Relaxed surfaces of GaCo3Ni12 (Im-3m)

Miller indices refer to the conventional cell with roughly a = 7.0 Å. A slab's termination, or an adsorbate's site, needn't be the most stable one. Unless it was free, the lattice is the bulk crystal's, which may come from another functional.

A (111) slab (18 Co, 6 Ga and 72 Ni atoms, net moment 84.1 μB), relaxed in r2SCAN:
96
Lattice="9.9042 0 0 4.9521 8.5773 0 0 0 24.1617" pbc="T T F"
Ga 0 0 6.849
Co 4.952 0.002 7.08
Ni 3.715 2.145 7.066
Ni 6.189 2.145 7.066
Ni 8.663 2.167 7.074
Ni 11.145 2.167 7.074
Co 2.478 4.288 7.08
Ni 4.952 4.288 7.066
Co 7.426 4.288 7.08
Ni 9.904 4.289 7.073
Ni 6.209 6.419 7.074
Ni 8.666 6.433 7.073
Ni 11.142 6.433 7.073
Ni 13.6 6.419 7.074
Ni 7.45 8.568 7.074
Ni 12.359 8.568 7.074
Ni 1.233 0.712 9.046
Ni 8.672 0.712 9.046
Co 9.904 2.87 9.032
Ni 8.66 5 9.042
Ni 11.148 5 9.042
Co 7.437 7.142 9.032
Co 12.371 7.142 9.032
Ni 4.952 7.154 9.046
Ni 9.904 7.154 9.042
Ni 3.695 0.696 9.059
Ni 6.209 0.696 9.059
Ni 2.451 2.852 9.059
Ga 4.952 2.859 9.061
Ni 7.454 2.852 9.059
Ni 3.707 5.029 9.059
Ni 6.197 5.029 9.059
Ni 9.904 1.443 11.035
Ni 6.201 7.856 11.035
Ni 13.607 7.856 11.035
Co 2.473 1.428 11.068
Ni 4.952 1.413 11.085
Co 7.431 1.428 11.068
Ni 3.7 3.582 11.085
Ni 6.204 3.582 11.085
Ni 8.66 3.558 11.075
Ni 11.148 3.558 11.075
Co 4.952 5.722 11.068
Ni 7.412 5.721 11.075
Ga 9.904 5.718 11.088
Ni 12.397 5.721 11.075
Ni 8.656 7.876 11.075
Ni 11.153 7.876 11.075
Ga 0 0 13.073
Ni 3.7 2.136 13.077
Ni 6.204 2.136 13.077
Ni 8.66 2.16 13.087
Ni 11.148 2.16 13.087
Ni 4.952 4.305 13.077
Co 7.431 4.291 13.094
Ni 9.904 4.276 13.127
Co 12.377 4.291 13.094
Ni 6.201 6.42 13.087
Ni 8.655 6.44 13.127
Ni 11.154 6.44 13.127
Ni 13.608 6.42 13.087
Ni 7.445 8.575 13.087
Co 9.904 8.574 13.094
Ni 12.364 8.575 13.087
Ni 1.244 0.718 15.12
Ni 3.707 0.689 15.103
Ni 6.197 0.689 15.103
Ni 8.66 0.718 15.12
Co 9.904 2.848 15.13
Ni 2.451 2.866 15.103
Ga 4.952 2.859 15.101
Ni 7.454 2.866 15.103
Ni 3.695 5.022 15.103
Ni 6.209 5.022 15.103
Ni 8.672 5.007 15.116
Ni 11.137 5.007 15.116
Ni 4.952 7.141 15.12
Ni 9.904 7.142 15.116
Co 7.419 7.153 15.13
Co 12.39 7.153 15.13
Co 2.478 1.431 17.082
Ni 4.952 1.43 17.095
Co 7.426 1.431 17.082
Ni 9.904 1.43 17.088
Ni 3.715 3.574 17.095
Ni 6.189 3.574 17.095
Ni 8.663 3.551 17.088
Ni 11.145 3.551 17.088
Co 4.952 5.716 17.082
Ni 7.407 5.727 17.088
Ni 12.402 5.727 17.088
Ni 6.19 7.863 17.088
Ni 8.648 7.876 17.088
Ni 11.161 7.876 17.088
Ni 13.618 7.863 17.088
Ga 9.904 5.718 17.312

A (110) slab (9 Co, 3 Ga and 36 Ni atoms, net moment 41.9 μB), relaxed in r2SCAN with the first 16 atoms held:
48
Lattice="6.0651 0 0 -2.0217 5.7182 0 0 0 27.6281" pbc="T T F"
Co 0 0 11.962
Ni 4.06 1.418 11.962
Ga 2.022 2.859 11.962
Ni -0.017 4.3 11.962
Ni 2.022 0.697 13.21
Ni -0.017 2.138 13.21
Ni 4.06 3.58 13.21
Ni 2.022 5.021 13.21
Ni 0 0 14.418
Co 4.043 1.43 14.438
Co 0 4.289 14.438
Ni 2.022 2.859 14.459
Ni 2.038 0.721 15.666
Ni 0 2.162 15.666
Ni 4.043 3.556 15.666
Ni 2.005 4.998 15.666
Ga 0 0 6.989
Ni 4.04 1.432 7.115
Co 2.022 2.859 7.132
Ni 0.003 4.286 7.115
Ni 2.02 0.709 8.232
Ni -0.005 2.14 8.232
Ni 4.048 3.578 8.232
Ni 2.024 5.01 8.232
Ni 0 0 9.521
Co 4.033 1.437 9.472
Ni 2.022 2.859 9.488
Co 0.011 4.281 9.472
Ni 2.019 0.691 10.713
Ni -0.022 2.134 10.713
Ni 4.065 3.585 10.713
Ni 2.025 5.027 10.713
Ga 0 0 16.921
Ni 4.029 1.44 16.91
Co 2.022 2.859 16.898
Ni 0.014 4.279 16.91
Ni 2.045 0.727 18.15
Ni 0.004 2.171 18.15
Ni 4.039 3.547 18.15
Ni 1.998 4.991 18.15
Ni 0 0 19.414
Co 4.059 1.418 19.449
Ni 2.022 2.859 19.381
Co -0.016 4.3 19.449
Ni 2.041 0.716 20.502
Ni -0.006 2.163 20.502
Ni 4.049 3.555 20.502
Ni 2.002 5.003 20.502

A (211) slab (12 Co, 4 Ga and 48 Ni atoms, net moment 56.9 μB), relaxed in r2SCAN with the first 24 atoms held:
64
Lattice="6.0651 0 0 0 9.9042 0 0 0 24.7593" pbc="T T F"
Ni 4.043 1.248 10.613
Ni 4.027 3.704 10.59
Ni 4.027 6.2 10.59
Ni 4.043 8.656 10.613
Co 0 0 11.31
Ni 0 2.456 11.31
Ga 0 4.952 11.31
Ni 0 7.449 11.31
Ni 2.022 1.248 12.008
Ni 2.038 3.704 12.031
Ni 2.038 6.2 12.031
Ni 2.022 8.656 12.008
Ni 4.06 0 12.728
Co 4.043 2.476 12.74
Co 4.043 7.428 12.74
Ni 4.027 4.952 12.752
Ni 6.048 1.248 13.449
Ni 6.048 8.656 13.449
Ni 0 3.704 13.472
Ni 0 6.2 13.472
Ga 2.022 0 14.17
Ni 2.022 2.496 14.17
Co 2.022 4.952 14.17
Ni 2.022 7.408 14.17
Ni 0.092 0 7.133
Co 6.051 2.478 7.147
Co 6.051 7.426 7.147
Ni 0.025 4.952 7.157
Ni 1.982 1.279 7.797
Ni 2.002 3.704 7.777
Ni 2.002 6.2 7.777
Ni 1.982 8.625 7.797
Ga 4.027 0 8.233
Ni 4.01 2.506 8.45
Co 4.044 4.952 8.364
Ni 4.01 7.398 8.45
Ni 6.045 1.232 9.202
Ni 6.053 3.706 9.177
Ni 6.053 6.198 9.177
Ni 6.045 8.672 9.202
Ni 2.027 0 9.902
Co 2.025 2.48 9.886
Ni 2.055 4.952 9.888
Co 2.025 7.424 9.886
Ni 4.051 1.261 14.864
Ni 4.033 3.724 14.872
Ni 4.033 6.18 14.872
Ni 4.051 8.643 14.864
Ni 6.058 0 15.594
Co 0.012 2.472 15.603
Ni 0.01 4.952 15.562
Co 0.012 7.432 15.603
Ni 2.002 3.71 16.301
Ni 2.002 6.194 16.301
Ni 2.013 1.243 16.35
Ni 2.013 8.661 16.35
Co 4.005 0 16.941
Ni 4.02 2.465 16.977
Ni 4.02 7.439 16.977
Ga 3.897 4.952 17.216
Ni 5.958 1.227 17.608
Ni 5.972 3.738 17.592
Ni 5.972 6.166 17.592
Ni 5.958 8.677 17.608

A (100) slab (9 Co, 3 Ga and 36 Ni atoms, net moment 42.3 μB), relaxed in r2SCAN with the first 16 atoms held:
48
Lattice="7.0033 0 0 0 7.0033 0 0 0 22.7886" pbc="T T F"
Co 0 0 10.512
Co 3.502 0 10.512
Ni 1.736 1.736 10.512
Ni 5.267 1.736 10.512
Co 0 3.502 10.512
Ga 3.502 3.502 10.512
Ni 1.736 5.267 10.512
Ni 5.267 5.267 10.512
Ni 1.765 0 12.248
Ni 5.238 0 12.248
Ni 0 1.765 12.248
Ni 0 5.238 12.248
Ni 3.502 1.736 12.277
Ni 1.736 3.502 12.277
Ni 5.267 3.502 12.277
Ni 3.502 5.267 12.277
Ga 0 0 6.891
Co 3.502 0 7.014
Co 0 3.502 7.014
Co 3.502 3.502 7.045
Ni 1.75 1.75 7.085
Ni 5.254 1.75 7.085
Ni 1.75 5.254 7.085
Ni 5.254 5.254 7.085
Ni 3.502 1.727 8.743
Ni 1.727 3.502 8.743
Ni 5.277 3.502 8.743
Ni 3.502 5.277 8.743
Ni 1.749 0 8.772
Ni 5.255 0 8.772
Ni 0 1.749 8.772
Ni 0 5.255 8.772
Ga 0 0 14.003
Ni 1.766 1.766 14.016
Ni 5.237 1.766 14.016
Ni 1.766 5.237 14.016
Ni 5.237 5.237 14.016
Co 3.502 0 14.059
Co 0 3.502 14.059
Co 3.502 3.502 14.058
Ni 1.758 0 15.699
Ni 5.245 0 15.699
Ni 0 1.758 15.699
Ni 3.502 1.751 15.684
Ni 1.751 3.502 15.684
Ni 5.252 3.502 15.684
Ni 0 5.245 15.699
Ni 3.502 5.252 15.684
